Relaxed structures from a DFT study of interstitial H in amorphous In-Zn oxide (In:Zn = 2:1)

They can include metastable forms and reference structures, such as a clean host or a free molecule. Learned potentials proposed many of the starting structures, and made any amorphous part.

A periodic cell (HIn48O96Zn24, charge -1), relaxed in r2SCAN:
169
Lattice="13.0123 0 0 0 13.0123 0 0 0 13.0123" pbc="T T T"
O 8.867 8.701 0.14
Zn 5.7 5.438 0.62
In 3.136 12.272 0.586
O 3.769 1.376 0.704
O 10.807 6.54 0.668
Zn 7.744 0.457 0.906
O 2.773 7.925 0.942
In 9.315 2.98 0.959
O 7.838 11.485 1.031
O 0.947 5.575 1.079
O 7.288 6.421 1.173
In 4.3 9.383 1.173
Zn 9.676 10.861 1.187
Zn 1.187 9.186 1.318
O 5.067 11.403 1.427
O 0.161 12.1 1.42
In 12.157 0.981 1.593
O 0.948 2.257 1.554
O 11.264 2.927 1.727
O 4.008 5.524 1.661
In 7.366 8.645 1.685
O 2.578 10.499 1.744
In 0.024 4.081 2.241
O 10.444 12.644 2.195
O 8.321 1.521 2.345
O 10.835 9.729 2.285
O 5.664 2.997 2.394
In 11.208 7.452 2.45
O 8.734 4.113 2.632
O 0.39 7.881 2.576
O 5.477 8.498 2.642
Zn 6.566 11.55 2.648
In 4.64 1.202 2.71
In 2.332 6.746 2.664
O 2.848 0.083 2.784
O 8.939 7.775 2.94
In 12.031 11.401 2.988
H 6.068 0.122 3.17
In 7.973 5.941 3.21
Zn 7.321 2.807 3.38
In 4.467 4.375 3.396
O 11.56 5.371 3.357
Zn 10.517 3.737 3.527
O 7.654 10.221 3.525
Zn 9.434 0.551 3.652
O 12.624 0.545 3.783
In 2.676 11.291 3.773
In 1.58 1.445 3.886
O 0.75 10.533 4.002
O 0.495 3.25 4.088
O 2.695 5.279 4.101
O 6.144 5.503 4.101
In 9.706 9.478 4.104
O 3.663 2.421 4.241
O 2.712 7.978 4.393
Zn 4.688 8.721 4.386
O 11.263 8.053 4.507
In 0.492 8.364 4.627
O 10.174 2.217 4.663
O 4.338 10.599 4.725
O 11.136 11.024 4.854
O 8.885 5.646 5.12
O 8.482 12.583 5.128
Zn 1.01 4.619 5.226
O 7.056 2.637 5.269
Zn 11.875 1.518 5.413
Zn 7.351 10.781 5.362
In 11.001 6.223 5.547
O 1.801 12.936 5.461
O 0.149 6.46 5.653
In 0.066 11.567 5.78
O 5.415 0.227 5.937
In 3.357 6.413 5.881
In 4.89 2.365 6.012
In 8.976 3.651 6.042
O 5.181 7.58 5.978
O 8.968 9.79 6.021
In 6.535 5.844 6.15
O 4.71 4.619 6.41
O 0.466 9.415 6.388
Zn 4.798 11.512 6.423
In 7.395 0.788 6.547
O 10.951 4.348 6.455
In 9.929 11.747 6.518
O 0.198 2.223 6.727
O 2.003 5.012 6.783
O 11.665 12.932 6.773
O 6.529 10.519 7.08
O 8.834 2.138 7.422
In 1.603 0.727 7.477
O 7.692 4.727 7.456
Zn 0.861 6.485 7.515
O 10.78 7.405 7.47
O 3.243 2.107 7.554
O 2.613 7.581 7.554
Zn 12.039 8.925 7.551
O 7.422 7.485 7.668
In 9.16 8.693 7.735
O 3.978 10.293 7.745
O 0.961 11.57 7.718
O 5.972 2.008 7.823
Zn 3.27 4.049 7.802
In 5.577 8.728 7.806
In 1.991 9.659 7.821
In 12.101 3.486 7.898
O 10.951 10.445 7.964
O 8.508 12.527 7.965
Zn 7.253 3.167 8.594
O 0.011 5.154 8.762
In 12.124 11.996 8.801
O 0.205 7.986 8.853
Zn 9.466 1.291 8.979
In 4.519 1.162 9.058
In 7.378 11.181 9.12
O 3.022 12.703 9.145
In 7.831 6.042 9.19
O 0.393 0.713 9.274
O 5.105 7.28 9.291
O 3.1 4.977 9.501
In 11.559 6.658 9.508
O 8.709 9.565 9.528
O 11.011 2.876 9.599
O 9.802 5.595 9.608
In 3.072 7.183 9.592
O 5.763 12.544 9.613
O 10.684 0.126 9.928
O 2.503 9.323 9.904
O 5.884 9.77 9.902
In 4.111 10.973 9.877
O 6.616 4.524 9.973
O 7.974 2.054 10.131
Zn 1.617 12.641 10.428
O 0.159 11.147 10.485
In 1.158 4.711 10.586
In 12.199 1.584 10.726
Zn 6.941 0.616 10.814
O 4.494 2.285 10.772
O 11.377 8.281 10.831
In 0.498 8.927 10.787
Zn 10.477 4.286 10.856
In 4.689 4.395 10.876
O 7.856 7.116 11.042
In 5.975 7.991 11.134
O 1.668 6.809 11.173
O 7.939 11.813 11.155
O 0.697 2.819 11.302
O 12.163 5.315 11.253
In 9.677 9.339 11.338
Zn 7.611 3.508 11.42
In 9.755 12.801 11.777
O 4.768 6.367 11.945
O 4.127 11.2 11.967
O 2.811 4.171 12.122
O 1.686 0.08 12.282
O 9.162 4.382 12.336
O 10.56 10.978 12.387
O 11.736 0.553 12.479
In 6.224 11.306 12.524
In 12.706 11.544 12.518
O 6.269 0.459 12.648
O 6.052 3.81 12.59
O 8.934 1.45 12.651
Zn 5.21 2.073 12.652
O 0.318 9.543 12.73
In 2.059 2.235 12.771
In 8.904 6.53 12.788
In 2.843 6.109 12.886
Zn 12.463 6.07 12.933
O 6.014 9.148 12.919

A periodic cell (HIn48O96Zn24, charge -1), relaxed in HSE06:
169
Lattice="13.0123 0 0 0 13.0123 0 0 0 13.0123" pbc="T T T"
O 8.837 8.67 0.11
In 3.171 12.271 0.549
Zn 5.696 5.425 0.619
O 3.758 1.371 0.698
O 10.798 6.569 0.67
Zn 7.736 0.456 0.897
In 9.315 2.963 0.953
O 2.786 7.914 0.956
O 7.828 11.483 1.032
O 0.948 5.574 1.095
O 7.288 6.414 1.184
In 4.308 9.375 1.171
Zn 9.687 10.928 1.221
Zn 1.197 9.175 1.295
O 5.062 11.393 1.411
O 0.118 12.087 1.42
O 0.913 2.264 1.502
In 12.157 0.977 1.587
O 11.252 2.914 1.723
O 4.006 5.526 1.674
In 7.373 8.623 1.675
O 2.588 10.508 1.704
In 0.018 4.061 2.231
O 10.446 12.656 2.216
O 8.309 1.524 2.34
O 10.82 9.744 2.305
O 5.641 3.013 2.408
In 11.209 7.444 2.459
O 8.718 4.115 2.597
O 0.391 7.893 2.581
O 5.494 8.533 2.642
Zn 6.556 11.52 2.641
In 4.617 1.223 2.701
In 2.317 6.737 2.663
O 2.836 0.095 2.801
O 8.929 7.772 2.945
In 12.024 11.414 3.012
H 6.036 0.141 3.141
In 7.983 5.934 3.218
O 11.594 5.362 3.328
Zn 7.308 2.809 3.375
In 4.47 4.388 3.413
Zn 10.49 3.769 3.508
O 7.671 10.229 3.541
Zn 9.429 0.583 3.661
In 2.673 11.28 3.72
O 12.624 0.563 3.77
In 1.578 1.43 3.916
O 0.759 10.55 4.009
O 0.55 3.251 4.061
O 2.714 5.296 4.107
O 6.165 5.5 4.119
In 9.709 9.468 4.109
O 3.676 2.417 4.254
O 2.7 7.966 4.388
Zn 4.675 8.713 4.388
O 11.26 8.037 4.499
In 0.489 8.369 4.625
O 10.179 2.249 4.67
O 4.295 10.591 4.717
O 11.157 11.011 4.87
O 8.97 5.589 5.065
Zn 1.016 4.63 5.211
O 8.509 12.595 5.15
O 7.058 2.629 5.271
Zn 11.876 1.518 5.418
Zn 7.393 10.795 5.381
O 1.764 12.967 5.493
In 11.008 6.223 5.562
O 0.143 6.467 5.649
In 0.08 11.558 5.795
O 5.442 0.21 5.949
In 3.328 6.424 5.89
In 4.893 2.333 6.009
In 8.987 3.65 6.047
O 5.161 7.561 5.998
O 8.998 9.783 6.032
In 6.467 5.809 6.17
O 4.685 4.601 6.4
O 0.48 9.407 6.388
Zn 4.808 11.487 6.407
O 10.947 4.367 6.497
In 9.948 11.745 6.527
In 7.403 0.789 6.553
O 0.174 2.241 6.755
O 1.995 5.019 6.781
O 11.679 12.925 6.767
O 6.538 10.493 7.081
O 8.816 2.15 7.429
O 7.688 4.745 7.432
In 1.58 0.746 7.482
Zn 0.847 6.484 7.518
O 10.77 7.421 7.475
Zn 12.038 8.934 7.55
O 3.237 2.09 7.557
O 2.593 7.579 7.565
O 7.421 7.488 7.699
In 9.149 8.692 7.747
O 3.986 10.274 7.749
O 0.965 11.559 7.725
O 5.957 2.004 7.816
Zn 3.253 4.039 7.796
In 5.584 8.722 7.819
In 2.001 9.662 7.821
In 12.099 3.509 7.92
O 10.968 10.464 7.969
O 8.509 12.515 7.957
Zn 7.236 3.168 8.582
O 0.011 5.163 8.783
In 12.131 12 8.8
O 0.188 7.989 8.866
Zn 9.461 1.312 8.99
In 4.516 1.15 9.051
In 7.392 11.176 9.123
In 7.846 6.032 9.188
O 3.038 12.687 9.16
O 0.398 0.698 9.274
O 5.074 7.31 9.309
O 3.1 4.976 9.503
In 11.565 6.67 9.524
O 8.738 9.572 9.541
O 11.03 2.879 9.616
O 9.813 5.613 9.616
In 3.054 7.185 9.595
O 5.776 12.542 9.586
O 10.69 0.136 9.919
O 6.605 4.531 9.948
O 2.488 9.328 9.896
O 5.904 9.768 9.902
In 4.139 10.971 9.863
O 7.966 2.062 10.136
Zn 1.619 12.62 10.427
O 0.139 11.155 10.494
In 1.167 4.717 10.597
In 12.216 1.579 10.719
O 4.508 2.294 10.741
Zn 6.941 0.607 10.805
O 11.381 8.289 10.839
In 0.492 8.952 10.771
Zn 10.493 4.302 10.864
In 4.684 4.398 10.87
O 7.825 7.069 11.049
In 5.975 7.982 11.135
O 1.688 6.798 11.182
O 7.942 11.82 11.153
O 0.723 2.809 11.26
O 12.179 5.322 11.267
Zn 7.598 3.529 11.407
In 9.694 9.344 11.356
In 9.765 12.802 11.754
O 4.766 6.358 11.948
O 4.157 11.213 11.941
O 2.808 4.165 12.129
O 1.705 0.074 12.282
O 9.16 4.375 12.34
O 10.547 10.989 12.399
O 11.749 0.55 12.462
In 6.235 11.303 12.524
In 12.694 11.538 12.523
O 6.263 0.455 12.637
Zn 5.192 2.062 12.622
O 6.036 3.805 12.572
O 8.955 1.425 12.662
O 0.328 9.548 12.71
In 2.046 2.227 12.76
In 8.89 6.517 12.794
In 2.853 6.098 12.894
Zn 12.458 6.085 12.947
O 6.002 9.144 12.912

A periodic cell (In48O96Zn24), relaxed in r2SCAN:
168
Lattice="13.0123 0 0 0 13.0123 0 0 0 13.0123" pbc="T T T"
O 3.701 1.356 0.619
Zn 5.705 5.349 0.571
O 10.801 6.51 0.642
In 2.9 12.335 0.644
In 9.177 2.796 0.911
O 2.723 7.919 0.923
In 4.207 9.366 0.864
O 7.736 11.057 0.974
O 0.925 5.578 1.066
O 7.237 6.42 1.122
Zn 9.679 10.923 1.175
Zn 7.225 13.01 1.331
Zn 1.209 9.27 1.396
O 0.2 12.093 1.411
O 0.897 2.297 1.478
In 12.154 0.988 1.573
O 4.006 5.54 1.626
In 7.452 8.836 1.599
O 11.165 2.884 1.677
O 2.74 10.545 1.824
O 10.43 12.617 2.143
In 12.936 4.082 2.18
O 8.18 1.339 2.297
O 10.812 9.741 2.275
O 5.544 12.517 2.316
O 5.609 2.964 2.395
In 11.168 7.48 2.394
O 8.634 4.016 2.554
In 2.239 6.699 2.621
O 0.366 7.915 2.556
O 5.439 9.062 2.568
O 2.683 0.128 2.74
In 4.508 1.233 2.652
O 8.911 7.789 2.858
In 12.03 11.405 2.976
In 7.961 5.919 3.095
Zn 7.28 2.712 3.345
O 11.484 5.365 3.313
Zn 5.917 10.948 3.261
Zn 10.429 3.723 3.43
In 4.445 4.378 3.369
Zn 9.393 0.506 3.609
O 12.574 0.557 3.748
O 7.673 10.177 3.671
In 2.662 11.391 3.846
In 1.505 1.492 3.884
O 0.431 3.28 4.033
O 6.114 5.538 4.006
O 0.771 10.525 3.974
O 2.664 5.255 4.063
In 9.687 9.461 4.108
O 3.607 2.401 4.249
O 2.688 7.942 4.347
Zn 4.552 8.664 4.279
O 11.241 8.034 4.471
O 10.123 2.202 4.595
In 0.464 8.364 4.614
O 4.4 10.628 4.69
O 11.162 11.004 4.847
O 8.837 5.612 5.037
O 8.544 12.568 5.147
O 7.024 2.6 5.239
Zn 0.98 4.604 5.206
Zn 11.811 1.521 5.38
O 1.791 12.929 5.412
In 10.993 6.198 5.481
Zn 7.464 10.812 5.477
O 0.151 6.456 5.619
O 5.458 0.153 5.849
In 3.345 6.36 5.844
O 5.162 7.544 5.834
In 0.07 11.527 5.783
In 4.88 2.304 5.978
In 8.971 3.613 5.983
In 6.566 5.788 6.044
O 9.047 9.771 6.075
O 10.931 4.34 6.394
O 4.71 4.585 6.35
O 0.493 9.412 6.384
In 7.424 0.772 6.519
Zn 4.837 11.5 6.489
In 9.986 11.734 6.541
O 0.167 2.264 6.661
O 1.995 4.983 6.76
O 11.715 12.938 6.752
O 6.565 10.463 7.151
In 1.539 0.773 7.408
O 8.867 2.105 7.371
O 7.677 4.663 7.395
O 10.818 7.393 7.44
Zn 0.879 6.501 7.481
O 2.663 7.575 7.53
O 3.243 2.035 7.564
O 7.388 7.399 7.573
In 5.55 8.649 7.611
Zn 12.049 8.934 7.556
In 9.139 8.586 7.72
O 1.023 11.591 7.699
O 5.951 1.919 7.779
Zn 3.268 4.001 7.765
In 2.011 9.657 7.849
O 4.034 10.25 7.764
In 12.068 3.517 7.866
O 8.529 12.503 7.943
O 10.998 10.462 7.996
Zn 7.21 3.12 8.533
O 0.012 5.177 8.715
O 0.267 8.021 8.831
In 12.15 12.008 8.799
Zn 9.473 1.281 8.963
In 4.552 1.073 9.08
In 7.831 5.952 9.126
In 7.428 11.158 9.111
O 0.422 0.726 9.234
O 5.122 7.468 9.27
O 3.114 12.568 9.272
O 3.125 4.972 9.451
O 9.828 5.585 9.529
In 11.58 6.669 9.488
O 8.677 9.458 9.504
O 11.003 2.886 9.563
In 3.11 7.165 9.575
O 5.827 12.506 9.693
O 10.713 0.141 9.932
O 6.559 4.466 9.911
O 2.565 9.334 9.938
O 7.944 2.039 10.036
In 4.141 10.897 10
O 5.974 9.932 10.357
Zn 1.601 12.612 10.377
In 1.157 4.729 10.529
O 0.166 11.13 10.457
In 12.198 1.598 10.685
O 4.393 2.216 10.77
Zn 10.452 4.291 10.833
O 11.446 8.292 10.824
In 0.54 8.921 10.803
Zn 7.094 0.594 10.911
In 4.663 4.314 10.864
O 7.827 6.949 10.981
O 1.681 6.822 11.136
In 6.033 7.903 11.138
O 8.124 11.768 11.081
O 0.699 2.833 11.218
O 12.163 5.319 11.209
In 9.749 9.382 11.289
Zn 7.603 3.465 11.375
In 9.802 12.841 11.832
O 4.746 6.321 11.877
O 2.778 4.189 12.075
O 1.595 0.084 12.225
O 9.14 4.332 12.307
In 6.405 11.092 12.251
O 4.146 11.036 12.379
O 10.612 10.988 12.398
O 11.747 0.593 12.476
O 8.764 1.429 12.503
In 12.724 11.57 12.488
O 6.238 0.21 12.619
Zn 5.233 1.881 12.563
O 6.016 3.691 12.553
In 2.035 2.27 12.701
O 0.487 9.63 12.731
In 8.882 6.469 12.755
In 2.841 6.105 12.856
Zn 12.448 6.066 12.892
O 6.03 9.014 12.935
O 8.884 8.602 12.995

A periodic cell (HIn48O96Zn24, charge +1), relaxed in r2SCAN:
169
Lattice="13.0123 0 0 0 13.0123 0 0 0 13.0123" pbc="T T T"
O 8.729 1.196 0.145
O 3.716 1.397 0.561
In 2.919 12.365 0.625
O 10.77 6.467 0.655
In 9.391 3.007 0.765
In 4.223 9.394 0.844
Zn 5.787 4.88 0.943
O 2.748 7.944 0.926
O 7.756 11.104 0.932
O 0.93 5.623 1.045
O 7.283 6.147 1.105
Zn 7.295 0.09 1.157
Zn 9.696 11.04 1.205
Zn 1.227 9.308 1.383
O 0.182 12.125 1.392
O 0.944 2.325 1.502
In 12.191 1.021 1.578
O 4.022 5.518 1.649
In 7.488 8.957 1.607
O 11.248 2.941 1.688
O 2.751 10.58 1.808
In 13.009 4.131 2.195
O 5.535 12.578 2.205
O 10.442 12.685 2.209
O 5.642 3.144 2.322
O 10.805 9.79 2.261
In 11.18 7.515 2.361
In 4.539 1.33 2.542
O 8.689 3.881 2.53
O 0.366 7.954 2.537
O 5.465 9.129 2.549
In 2.238 6.739 2.608
O 2.721 0.18 2.714
O 8.89 7.823 2.823
O 7.768 0.964 2.894
In 12.056 11.428 2.981
In 8.055 5.897 3.058
Zn 5.91 11.027 3.204
O 11.521 5.378 3.313
Zn 7.255 2.854 3.388
H 7.215 0.44 3.494
Zn 10.503 3.721 3.479
In 4.421 4.434 3.512
O 7.703 10.275 3.625
Zn 9.548 0.497 3.74
O 12.607 0.579 3.752
In 2.683 11.442 3.825
In 1.541 1.518 3.87
O 0.449 3.293 4.048
O 6.207 5.5 3.978
O 0.794 10.562 3.961
O 2.609 5.311 4.069
In 9.704 9.492 4.098
O 3.693 2.429 4.199
Zn 4.552 8.716 4.241
O 2.692 7.993 4.332
O 11.243 8.053 4.434
O 10.169 2.201 4.635
In 0.468 8.403 4.596
O 4.434 10.683 4.655
O 11.182 11.032 4.853
O 8.932 5.57 4.966
Zn 0.958 4.653 5.204
O 8.573 12.578 5.224
O 7.054 2.631 5.275
Zn 11.88 1.531 5.403
O 1.827 12.947 5.401
In 11.031 6.217 5.467
Zn 7.481 10.828 5.454
O 0.172 6.51 5.628
O 5.51 0.18 5.838
O 5.151 7.555 5.771
In 0.102 11.545 5.784
In 3.301 6.432 5.855
In 4.932 2.313 5.975
In 9.001 3.638 6.014
In 6.555 5.806 6.013
O 9.063 9.786 6.064
O 4.686 4.593 6.219
O 10.975 4.346 6.378
O 0.516 9.436 6.37
Zn 4.846 11.531 6.469
In 7.451 0.779 6.582
In 10.013 11.729 6.576
O 0.228 2.267 6.667
O 1.982 5.014 6.753
O 11.738 12.951 6.771
O 6.581 10.494 7.123
In 1.571 0.758 7.414
O 7.662 4.688 7.366
O 10.852 7.425 7.405
O 3.272 2.045 7.498
O 8.842 2.167 7.453
Zn 0.904 6.55 7.514
O 7.418 7.415 7.466
In 5.561 8.678 7.529
Zn 12.063 8.977 7.534
O 2.698 7.577 7.592
Zn 3.243 4.006 7.723
In 9.159 8.583 7.701
O 4.036 10.274 7.731
O 1.037 11.596 7.705
O 5.996 1.943 7.808
In 12.142 3.55 7.842
In 2.016 9.637 7.874
O 10.998 10.479 8.033
O 8.571 12.534 7.996
Zn 7.291 3.114 8.564
O 0.003 5.233 8.712
O 0.272 8.093 8.824
In 12.178 12.022 8.817
In 4.532 1.088 9.022
Zn 9.548 1.29 8.967
In 7.778 6.002 9.075
In 7.457 11.128 9.084
O 0.451 0.745 9.244
O 5.236 7.494 9.168
O 3.11 12.585 9.256
O 3.1 4.97 9.407
O 11.045 2.889 9.507
O 9.798 5.659 9.457
In 11.57 6.735 9.472
O 8.671 9.418 9.507
O 5.83 12.505 9.567
In 3.233 7.162 9.675
O 6.545 4.453 9.858
O 10.742 0.159 9.981
O 2.614 9.336 9.958
In 4.149 10.906 9.957
O 8.091 2.026 10.223
O 5.989 9.971 10.359
Zn 1.623 12.629 10.397
In 1.147 4.795 10.524
O 0.193 11.151 10.471
Zn 7.038 0.549 10.741
In 12.233 1.626 10.685
O 4.333 2.252 10.681
Zn 10.474 4.337 10.689
In 4.627 4.356 10.823
O 11.45 8.332 10.838
In 0.575 8.912 10.824
O 7.763 6.874 10.984
O 1.629 6.851 11.149
In 6.037 7.938 11.107
O 8.14 11.796 11.053
O 0.677 2.909 11.242
O 12.126 5.366 11.182
Zn 7.545 3.57 11.34
In 9.77 9.447 11.298
O 4.493 6.502 11.529
In 9.744 12.941 11.854
O 2.797 4.223 12.073
O 1.581 0.132 12.235
O 9.172 4.334 12.183
In 6.41 11.095 12.23
Zn 5.188 1.837 12.399
O 4.157 11.059 12.363
O 10.585 11.073 12.41
O 6.227 0.22 12.482
O 11.691 0.691 12.494
O 5.958 3.66 12.473
In 12.696 11.596 12.477
In 2.029 2.322 12.696
In 8.855 6.497 12.736
O 0.458 9.655 12.739
In 2.887 6.13 12.865
Zn 12.44 6.095 12.87
O 6.053 9.012 12.934
O 8.858 8.608 12.963

A periodic cell (HIn48O96Zn24, charge +1), relaxed in HSE06:
169
Lattice="13.0123 0 0 0 13.0123 0 0 0 13.0123" pbc="T T T"
O 8.76 1.19 0.112
O 3.706 1.399 0.556
In 2.948 12.362 0.605
O 10.759 6.507 0.659
In 9.386 2.996 0.755
Zn 5.785 4.867 0.938
O 2.763 7.931 0.937
In 4.226 9.389 0.853
O 7.748 11.093 0.932
Zn 7.309 0.097 1.137
O 0.931 5.613 1.064
O 7.28 6.138 1.117
Zn 9.7 11.044 1.208
Zn 1.234 9.296 1.366
O 0.129 12.113 1.394
O 0.91 2.315 1.475
In 12.164 1.013 1.565
In 7.484 8.966 1.608
O 11.233 2.935 1.677
O 4.017 5.511 1.654
O 2.751 10.59 1.793
In 12.999 4.109 2.192
O 5.56 12.617 2.242
O 10.431 12.687 2.218
O 5.633 3.15 2.323
O 10.791 9.789 2.283
In 11.182 7.51 2.376
In 4.53 1.341 2.532
O 8.664 3.885 2.488
O 0.368 7.959 2.546
In 2.228 6.732 2.608
O 5.464 9.139 2.551
O 2.723 0.181 2.704
O 8.859 7.826 2.83
O 7.78 0.981 2.874
In 12.034 11.438 2.998
In 8.037 5.899 3.066
Zn 5.908 11.034 3.207
O 11.568 5.376 3.288
H 7.198 0.452 3.435
Zn 7.252 2.858 3.39
Zn 10.454 3.776 3.459
In 4.424 4.432 3.508
O 7.7 10.278 3.645
Zn 9.538 0.522 3.747
O 12.59 0.598 3.729
In 1.525 1.497 3.843
In 2.664 11.444 3.801
O 0.512 3.292 4.025
O 6.218 5.48 4.019
O 0.787 10.574 3.969
O 2.642 5.331 4.075
In 9.695 9.484 4.103
O 3.718 2.426 4.196
Zn 4.535 8.723 4.246
O 2.68 7.988 4.329
O 11.234 8.04 4.431
O 10.169 2.238 4.631
In 0.465 8.408 4.596
O 4.402 10.692 4.643
O 9.038 5.489 4.877
O 11.191 11.022 4.863
Zn 0.977 4.654 5.196
O 8.594 12.59 5.242
O 7.043 2.624 5.277
Zn 11.876 1.543 5.393
O 1.794 12.965 5.385
In 11.049 6.209 5.468
Zn 7.511 10.843 5.476
O 0.174 6.517 5.624
O 5.13 7.542 5.794
In 0.104 11.533 5.794
O 5.531 0.163 5.86
In 3.275 6.445 5.861
In 4.929 2.282 5.969
In 9.011 3.637 6.016
In 6.472 5.766 6.057
O 9.085 9.783 6.072
O 4.664 4.576 6.245
O 10.966 4.369 6.423
O 0.527 9.431 6.373
Zn 4.856 11.506 6.462
In 7.455 0.783 6.586
In 10.031 11.736 6.579
O 0.193 2.298 6.684
O 1.981 5.02 6.755
O 11.759 12.951 6.755
O 6.591 10.464 7.135
O 7.674 4.709 7.345
In 1.527 0.788 7.382
O 8.828 2.175 7.45
O 10.837 7.435 7.413
O 3.256 2.016 7.498
Zn 0.895 6.545 7.521
O 7.409 7.406 7.501
In 5.564 8.669 7.538
Zn 12.059 8.977 7.535
O 2.681 7.575 7.602
Zn 3.234 3.993 7.725
In 9.142 8.578 7.699
O 4.04 10.254 7.729
O 1.059 11.606 7.695
O 5.975 1.942 7.798
In 12.127 3.573 7.868
In 2.024 9.639 7.872
O 11.034 10.509 8.017
O 8.574 12.528 7.984
Zn 7.265 3.12 8.549
O 0.005 5.235 8.734
O 0.258 8.092 8.835
In 12.195 12.03 8.812
In 4.529 1.062 9.011
Zn 9.533 1.308 8.976
In 7.808 5.995 9.084
In 7.474 11.133 9.088
O 0.461 0.738 9.236
O 5.202 7.543 9.194
O 3.148 12.552 9.324
O 3.098 4.967 9.415
O 11.058 2.897 9.531
O 9.814 5.675 9.478
In 11.58 6.741 9.484
O 8.713 9.444 9.5
O 5.851 12.499 9.538
In 3.221 7.158 9.679
O 6.546 4.476 9.841
O 2.605 9.339 9.948
In 4.175 10.874 9.944
O 10.751 0.171 9.965
O 8.069 2.037 10.208
O 6.005 9.973 10.382
Zn 1.622 12.617 10.399
In 1.155 4.795 10.54
O 0.178 11.158 10.475
O 4.38 2.259 10.642
Zn 7.037 0.542 10.735
In 12.246 1.619 10.674
Zn 10.492 4.353 10.713
In 4.627 4.354 10.816
O 11.457 8.333 10.841
In 0.575 8.923 10.813
O 7.757 6.875 10.988
In 6.032 7.929 11.12
O 8.14 11.81 11.054
O 0.696 2.894 11.217
O 12.147 5.372 11.201
O 1.645 6.846 11.152
Zn 7.54 3.58 11.326
In 9.779 9.427 11.306
O 4.495 6.487 11.533
In 9.763 12.927 11.83
O 2.794 4.212 12.079
O 1.592 0.119 12.247
O 9.167 4.337 12.193
In 6.416 11.092 12.233
Zn 5.172 1.836 12.382
O 4.182 11.047 12.393
O 10.58 11.065 12.405
O 6.221 0.218 12.478
O 11.703 0.679 12.472
O 5.95 3.663 12.455
In 12.694 11.585 12.48
In 2.009 2.314 12.7
O 0.47 9.655 12.721
In 8.836 6.5 12.752
In 2.897 6.118 12.868
Zn 12.432 6.107 12.892
O 6.047 9.001 12.941
O 8.841 8.605 12.953
